Relaxed surfaces of TlGaTe2 (I4/mcm)

Miller indices refer to the conventional cell with roughly a = 8.5 Å, c = 6.9 Å. A slab's termination, or an adsorbate's site, needn't be the most stable one. Unless it was free, the lattice is the bulk crystal's, which may come from another functional.

A (110) slab (6 Ga, 12 Te and 6 Tl atoms), relaxed in r2SCAN:
24
Lattice="6.885 0 0 3.4425 6.0749 0 0 0 32.6246" pbc="T T F"
Tl 5.164 0 7.63
Te 6.885 3.037 8.206
Te 3.469 1.028 10.244
Ga 8.586 3.011 10.219
Ga 5.184 3.063 10.219
Te 3.416 5.046 10.244
Te 6.885 3.037 12.257
Tl 1.721 0 13.299
Tl 5.164 0 13.261
Te 3.443 3.037 14.29
Te 6.89 1.016 16.312
Ga 5.164 3.034 16.312
Ga 8.606 3.041 16.312
Te 6.88 5.059 16.312
Te 3.443 3.037 18.334
Tl 1.721 0 19.326
Tl 5.164 0 19.364
Te 6.885 3.037 20.368
Te 3.469 1.028 22.38
Ga 8.586 3.011 22.406
Ga 5.184 3.063 22.406
Te 3.416 5.046 22.38
Te 6.885 3.037 24.419
Tl 5.164 0 24.995

A (110) slab (6 Ga, 12 Te and 6 Tl atoms), relaxed in r2SCAN with the first 11 atoms held:
24
Lattice="6.885 0 0 3.4425 6.0749 0 0 0 31.6085" pbc="T T F"
Te 6.885 3.037 12.259
Tl 1.721 0 13.275
Tl 5.164 0 13.275
Te 3.443 3.037 14.291
Te 6.885 1.016 16.312
Ga 1.721 3.037 16.312
Ga 5.164 3.037 16.312
Te 6.885 5.059 16.312
Te 3.443 3.037 18.334
Tl 1.721 0 19.35
Tl 5.164 0 19.35
Tl 1.721 0 7.527
Tl 5.164 0 7.527
Te 6.885 3.037 8.105
Te 3.443 0.998 10.149
Te 3.443 5.077 10.149
Ga 5.199 3.037 10.221
Ga 8.571 3.037 10.221
Te 6.885 3.037 20.129
Te 3.443 1.024 22.237
Ga 5.171 3.037 22.202
Ga 8.599 3.037 22.202
Te 3.443 5.051 22.237
Te 6.885 3.037 24.15

A (100) slab (6 Ga, 12 Te and 6 Tl atoms), relaxed in r2SCAN:
24
Lattice="6.885 0 0 0 8.5912 0 0 0 25.8497" pbc="T T F"
Te 0 2.867 7.22
Te 3.443 5.724 7.22
Ga 1.721 4.296 8.595
Ga 5.164 4.296 8.595
Tl 1.721 0 8.805
Tl 5.164 0 8.805
Te 3.443 2.862 10.076
Te 0 5.729 10.076
Te 0 1.427 11.488
Te 3.443 7.164 11.488
Ga 1.721 0 12.925
Ga 5.164 0 12.925
Tl 1.721 4.296 12.925
Tl 5.164 4.296 12.925
Te 3.443 1.427 14.361
Te 0 7.164 14.361
Te 0 2.862 15.774
Te 3.443 5.729 15.774
Tl 1.721 0 17.045
Tl 5.164 0 17.045
Ga 1.721 4.296 17.255
Ga 5.164 4.296 17.255
Te 3.443 2.867 18.629
Te 0 5.724 18.629

A (321) slab (10 Ga, 20 Te and 10 Tl atoms), relaxed in r2SCAN:
40
Lattice="6.9825 0 0 -1.5037 16.1605 0 0 0 24.9012" pbc="T T F"
Te 2.539 3.331 7.132
Te 0.998 15.065 7.525
Tl 4.441 5.897 7.622
Ga 3.463 14.575 8.039
Te 6.041 0.743 8.243
Ga 3.434 1.225 8.435
Te 4.559 12.377 8.487
Tl 3.096 9.122 8.769
Te -0.67 8.878 9.5
Ga 1.789 3.917 9.563
Tl 1.35 12.067 9.651
Te 6.173 4.411 9.875
Tl -0.767 14.682 10.472
Te 2.734 6.206 10.589
Ga 0.132 6.702 10.793
Te 2.621 1.799 10.904
Tl 6.173 1.413 11.717
Te 2.792 14.396 11.68
Ga 5.423 9.465 11.935
Te 2.798 9.896 12.057
Te -0.713 11.816 12.844
Ga 3.643 12.246 12.966
Tl 4.397 4.138 13.184
Te 6.275 7.315 13.221
Te 0.967 3.752 13.997
Ga 1.952 15.009 14.108
Te -0.65 15.505 14.312
Tl 2.852 7.03 14.43
Te 4.398 1.14 15.027
Ga 1.8 1.634 15.338
Tl 0.735 9.644 15.25
Te 2.754 12.833 15.401
Tl -1.012 12.589 16.132
Te 4.508 9.335 16.414
Ga 0.154 4.325 16.466
Te 4.529 4.807 16.658
Ga 5.604 7.136 16.862
Tl 4.626 15.814 17.279
Te 1.086 6.646 17.377
Te 1.049 2.22 17.769

A (301) slab (8 Ga, 16 Te and 8 Tl atoms), relaxed in r2SCAN:
32
Lattice="8.5912 0 0 4.2956 11.1852 0 0 0 24.9717" pbc="T T F"
Te 5.681 0.573 7.253
Tl 3.998 8.992 7.979
Te 2.862 3.781 8.442
Te 9.866 7.373 8.371
Ga 9.016 9.711 8.456
Ga 4.204 1.664 9.184
Tl 8.352 1.363 9.281
Te 5.749 6.89 9.827
Te 7.115 10.673 9.906
Ga 4.266 4.776 10.421
Tl 8.827 4.669 10.457
Te 5.683 2.651 11.159
Te 11.464 10.077 11.184
Ga 4.335 7.916 11.786
Tl 8.65 7.89 11.767
Te 1.417 2.081 12.503
Te 2.878 5.805 12.469
Tl 8.532 11.181 13.204
Ga 12.847 11.155 13.185
Te 7.203 5.235 13.812
Te 5.718 8.994 13.788
Tl 4.06 3.217 14.515
Ga 8.62 3.11 14.551
Te 7.138 0.996 15.145
Te 10.068 8.398 15.065
Tl 4.535 6.523 15.691
Ga 8.683 6.222 15.788
Te 10.025 4.105 16.53
Ga 8.167 9.36 16.516
Te 3.021 0.513 16.6
Tl 4.593 10.079 16.993
Te 7.206 7.313 17.719
